Relaxed structures from a DFT study of Rh on Au's site in Au (Fm-3m)

They can include metastable forms and reference structures, such as a clean host or a free molecule. Learned potentials proposed many of the starting structures, and made any amorphous part.

A periodic cell (Au107Rh), relaxed in PBEsol:
108
Lattice="0 0 12.2475 12.2475 0 0 0 12.2475 0" pbc="T T T"
Au 2.04 0.003 2.043
Au 6.144 0.003 2.015
Au 10.182 0.003 2.016
Au 4.085 2.043 2.036
Au 8.164 2.022 2.015
Au 12.241 2.043 2.037
Au 2.039 4.087 2.038
Au 6.123 4.081 2.037
Au 10.203 4.082 2.036
Au -0.001 6.127 2.038
Au 4.079 6.127 2.038
Au 8.163 6.127 2.043
Au 2.039 8.168 2.038
Au 6.123 8.172 2.037
Au 10.203 8.173 2.037
Au 4.086 10.211 2.035
Au 8.163 10.231 2.016
Au 12.24 10.211 2.037
Au 4.088 0.004 4.071
Au 8.161 0.004 4.09
Au 12.237 0.004 4.071
Au 2.039 2.046 4.079
Au 6.123 2.044 4.074
Au 10.202 2.043 4.074
Au 4.081 4.086 4.078
Au 8.163 4.078 4.072
Au 12.244 4.085 4.078
Au 2.038 6.127 4.079
Au 6.121 6.127 4.08
Au 10.205 6.127 4.08
Au 4.08 8.169 4.078
Au 8.162 8.176 4.072
Au 12.244 8.17 4.078
Au 2.039 10.209 4.079
Au 6.122 10.211 4.074
Au 10.202 10.212 4.075
Au 2.039 0.004 6.12
Au 6.115 0.003 6.121
Au 10.209 0.004 6.12
Au 4.079 2.045 6.12
Au 8.162 2.05 6.121
Au 12.246 2.045 6.12
Au 2.039 4.087 6.12
Au 6.12 4.086 6.12
Au 10.205 4.086 6.12
Au 4.079 6.127 6.12
Au 8.163 6.127 6.12
Au 12.246 6.127 6.12
Au 2.039 8.168 6.12
Au 6.12 8.168 6.12
Au 10.205 8.168 6.12
Au 4.079 10.209 6.12
Au 8.162 10.205 6.12
Au 12.246 10.21 6.12
Au 4.088 0.003 8.17
Au 8.163 0.002 8.15
Au 12.238 0.004 8.169
Au 2.039 2.046 8.16
Au 6.123 2.042 8.166
Au 10.203 2.044 8.166
Au 4.081 4.085 8.162
Au 8.162 4.078 8.169
Au 12.244 4.085 8.162
Au 2.038 6.127 8.16
Au 6.12 6.127 8.16
Au 10.205 6.127 8.16
Au 4.08 8.169 8.162
Au 8.163 8.176 8.169
Au 12.244 8.17 8.162
Au 2.039 10.209 8.16
Au 6.122 10.21 8.166
Au 10.203 10.211 8.165
Au 2.04 0.003 10.197
Au 6.145 0.002 10.226
Au 10.182 0.003 10.225
Au 4.086 2.043 10.204
Au 8.163 2.022 10.225
Au 12.242 2.043 10.204
Au 2.04 4.086 10.201
Au 6.123 4.081 10.203
Au 10.203 4.081 10.204
Au -0.001 6.127 10.201
Au 4.079 6.127 10.201
Au 8.163 6.127 10.197
Au 2.039 8.168 10.202
Au 6.123 8.171 10.204
Au 10.204 8.173 10.203
Au 4.085 10.21 10.204
Au 8.163 10.231 10.225
Au 12.241 10.212 10.204
Au 0.01 0.004 12.244
Au 4.07 0.003 12.243
Rh 8.164 0.003 12.244
Au 6.145 2.022 12.244
Au 10.183 2.022 12.244
Au 2.04 2.05 12.244
Au 4.089 4.078 12.244
Au 8.163 4.097 12.243
Au 12.238 4.078 12.244
Au 2.039 6.127 12.243
Au 6.116 6.126 12.244
Au 10.21 6.127 12.243
Au 4.088 8.175 12.244
Au 8.164 8.156 12.244
Au 12.237 8.177 12.244
Au 2.039 10.204 12.244
Au 6.145 10.23 12.244
Au 10.182 10.232 12.244
